Relaxed point defects in Ba3ScBi3 (Cmce)

Each is one defect in a periodic cell, named by the atoms that it adds and removes. Nearby atoms may have rearranged, and its site needn't be the most stable one. Unless it was free, the lattice is the bulk crystal's, which may come from another functional.

Pb in place of one Bi atom (Ba48Bi47PbSc16, charge -1), relaxed in r2SCAN+rVV10:
112
Lattice="0 -14.9628 0 0 -7.4814 14.4951 -21.7559 0 0" pbc="T T T"
Sc -1.838 -11.226 0.001
Bi -10.877 -13.301 1.491
Bi 0 -9.557 1.496
Bi -10.878 -5.817 1.49
Bi 0.001 -2.063 1.482
Bi -18.262 -12.763 1.749
Bi -3.497 -12.764 1.751
Bi -14.368 -9.022 1.764
Bi -7.39 -9.022 1.765
Bi -18.273 -5.283 1.765
Bi -3.484 -5.283 1.765
Bi -14.368 -1.541 1.765
Bi -7.388 -1.54 1.763
Ba -14.737 -12.619 1.925
Ba -7.021 -12.619 1.925
Ba -17.914 -8.879 1.915
Ba -3.843 -8.878 1.918
Ba -14.74 -5.132 1.916
Ba -7.016 -5.132 1.915
Ba -17.918 -1.385 1.927
Ba -3.837 -1.383 1.924
Ba 0.001 -13.627 2.329
Ba -10.878 -9.91 2.253
Ba 0.001 -6.17 2.274
Ba -10.878 -2.425 2.254
Ba -21.75 -17.339 4.983
Ba -10.88 -13.628 4.992
Ba -0.003 -9.952 5.006
Ba -10.88 -6.157 4.988
Ba -14.747 -16.334 5.321
Ba -7.015 -16.334 5.322
Ba -17.97 -12.615 5.311
Ba -3.789 -12.611 5.316
Ba -14.735 -8.869 5.321
Ba -7.023 -8.87 5.322
Ba -17.912 -5.102 5.32
Ba -3.844 -5.106 5.32
Bi -18.25 -16.501 5.471
Bi -3.505 -16.497 5.472
Bi -14.385 -12.74 5.477
Bi -7.377 -12.739 5.476
Bi -18.264 -8.988 5.466
Bi -3.497 -8.989 5.469
Bi -14.368 -5.269 5.471
Bi -7.389 -5.269 5.469
Bi -10.878 -17.018 5.762
Pb 0 -13.286 5.773
Bi -10.879 -9.542 5.761
Bi -0.001 -5.777 5.773
Sc -19.952 -14.952 7.225
Sc -1.805 -14.947 7.227
Sc -12.726 -11.221 7.246
Sc -9.034 -11.222 7.247
Sc -19.921 -7.476 7.241
Sc -1.837 -7.476 7.24
Sc -12.719 -3.74 7.243
Sc -9.036 -3.74 7.244
Bi -0.001 -16.672 8.748
Bi -10.88 -12.902 8.73
Bi -0.002 -9.148 8.738
Bi -10.878 -5.423 8.73
Bi -14.371 -17.186 9.023
Bi -7.383 -17.185 9.021
Bi -18.257 -13.448 9.029
Bi -3.5 -13.444 9.031
Bi -14.374 -9.69 9.02
Bi -7.382 -9.69 9.018
Bi -18.262 -5.96 9.018
Bi -3.493 -5.96 9.021
Ba -17.937 -17.296 9.155
Ba -3.819 -17.293 9.16
Ba -14.742 -13.584 9.167
Ba -7.011 -13.583 9.167
Ba -3.834 -9.852 9.163
Ba -17.923 -9.849 9.164
Ba -14.737 -6.096 9.168
Ba -7.019 -6.096 9.168
Ba -10.879 -16.289 9.503
Ba -0.003 -12.549 9.471
Ba -10.88 -8.81 9.501
Ba 0.001 -5.076 9.515
Ba -10.879 -20.011 12.236
Ba -0.001 -16.269 12.235
Ba -10.879 -12.532 12.235
Ba 0.001 -8.799 12.236
Ba -17.912 -21.047 12.571
Ba -3.845 -21.045 12.572
Ba -14.739 -17.303 12.576
Ba -7.018 -17.303 12.575
Ba -17.916 -13.562 12.566
Ba -3.842 -13.562 12.565
Ba -14.74 -9.825 12.575
Ba -7.018 -9.825 12.574
Bi -14.366 -20.897 12.723
Bi -7.39 -20.896 12.723
Bi -18.271 -17.165 12.725
Bi -3.487 -17.165 12.727
Bi -14.367 -13.42 12.725
Bi -7.39 -13.419 12.725
Bi -18.271 -9.672 12.725
Bi -3.487 -9.672 12.726
Bi -0.002 -20.376 13.009
Bi -10.879 -16.622 12.999
Bi 0 -12.875 12.994
Bi -10.879 -9.14 13.001
Sc -12.726 -22.441 14.493
Sc -19.92 -18.707 14.494
Sc -12.724 -14.961 14.492
Sc -9.032 -14.961 14.492
Sc -19.916 -11.218 14.493
Sc -1.84 -11.218 14.494
Sc -9.03 -7.478 14.491

Pb in place of one Bi atom (Ba48Bi47PbSc16, atomic moments summing to 0.4 μB), relaxed in r2SCAN+rVV10:
112
Lattice="0 -14.9628 0 0 -7.4814 14.4951 -21.7559 0 0" pbc="T T T"
Sc -12.726 -14.963 0.003
Sc -9.035 -14.962 0.004
Sc -12.727 -7.483 0.002
Sc -9.035 -7.482 0.003
Sc -19.912 -3.735 0.017
Sc -1.844 -3.735 0.017
Bi -10.881 -13.3 1.494
Bi -0.001 -9.546 1.471
Bi -10.882 -5.82 1.494
Bi -0.001 -2.062 1.505
Bi -18.26 -12.758 1.761
Bi -3.496 -12.756 1.763
Bi -14.366 -9.028 1.768
Bi -7.393 -9.026 1.768
Bi -18.269 -5.289 1.774
Bi -3.486 -5.288 1.777
Bi -14.366 -1.544 1.771
Bi -7.392 -1.544 1.77
Ba -14.728 -12.616 1.925
Ba -7.031 -12.615 1.926
Ba -17.906 -8.879 1.918
Ba -3.854 -8.876 1.918
Ba -14.732 -5.135 1.923
Ba -7.026 -5.135 1.924
Ba -17.91 -1.389 1.919
Ba -3.85 -1.388 1.919
Ba -0.001 -13.621 2.3
Ba -10.88 -9.911 2.257
Ba -0.001 -6.173 2.267
Ba -10.88 -2.431 2.261
Ba -0.002 -17.42 5.013
Ba -10.882 -13.639 4.989
Ba -0.003 -9.905 4.964
Ba -10.88 -6.159 4.989
Ba -14.731 -16.343 5.325
Ba -7.031 -16.341 5.323
Ba -17.931 -12.601 5.322
Ba -3.83 -12.599 5.325
Ba -14.728 -8.867 5.325
Ba -7.034 -8.868 5.324
Ba -17.906 -5.133 5.322
Ba -3.853 -5.132 5.324
Bi -18.291 -16.486 5.466
Bi -3.468 -16.482 5.465
Bi -14.371 -12.748 5.478
Bi -7.392 -12.749 5.478
Bi -18.259 -8.999 5.47
Bi -3.501 -8.996 5.472
Bi -14.369 -5.268 5.476
Bi -7.387 -5.266 5.477
Bi -10.88 -17.021 5.766
Pb -0.003 -13.267 5.781
Bi -10.884 -9.541 5.763
Bi -0.001 -5.824 5.766
Sc -12.723 -18.701 7.249
Sc -9.036 -18.701 7.249
Sc -12.724 -11.222 7.249
Sc -9.042 -11.223 7.248
Sc -19.92 -14.969 7.277
Sc -1.84 -14.968 7.279
Sc -19.915 -7.497 7.252
Sc -1.842 -7.495 7.254
Bi -10.883 -12.903 8.735
Bi 0 -9.19 8.727
Bi -10.88 -5.421 8.731
Bi -0.001 -16.673 8.751
Bi -14.378 -17.176 9.021
Bi -7.382 -17.176 9.022
Bi -18.267 -13.426 9.033
Bi -3.491 -13.425 9.036
Bi -14.371 -9.698 9.026
Bi -7.393 -9.698 9.024
Bi -18.265 -5.965 9.026
Bi -3.492 -5.961 9.026
Ba -17.92 -17.334 9.186
Ba -3.837 -17.333 9.188
Ba -14.727 -13.581 9.177
Ba -7.031 -13.579 9.176
Ba -17.908 -9.84 9.172
Ba -3.85 -9.838 9.177
Ba -14.725 -6.103 9.175
Ba -7.032 -6.104 9.175
Ba -10.879 -16.287 9.509
Ba -0.002 -12.566 9.543
Ba -10.88 -8.808 9.509
Ba 0 -5.081 9.523
Ba -10.879 -20.014 12.239
Ba -0.001 -16.275 12.236
Ba -10.879 -12.533 12.24
Ba 0 -8.803 12.239
Ba -17.901 -21.055 12.578
Ba -3.856 -21.054 12.578
Ba -14.728 -17.308 12.58
Ba -7.03 -17.309 12.58
Ba -17.902 -13.567 12.593
Ba -3.856 -13.566 12.593
Ba -14.728 -9.828 12.58
Ba -7.03 -9.829 12.58
Bi -14.365 -20.899 12.73
Bi -7.395 -20.9 12.73
Bi -18.268 -17.157 12.726
Bi -3.493 -17.156 12.728
Bi -14.366 -13.417 12.73
Bi -7.395 -13.418 12.73
Bi -18.269 -9.684 12.733
Bi -3.489 -9.683 12.736
Bi -0.002 -20.379 13.026
Bi -10.88 -16.624 13.004
Bi 0 -12.884 13.02
Bi -10.88 -9.144 13.006
Sc -19.909 -18.702 14.494
Sc -1.85 -18.701 14.493
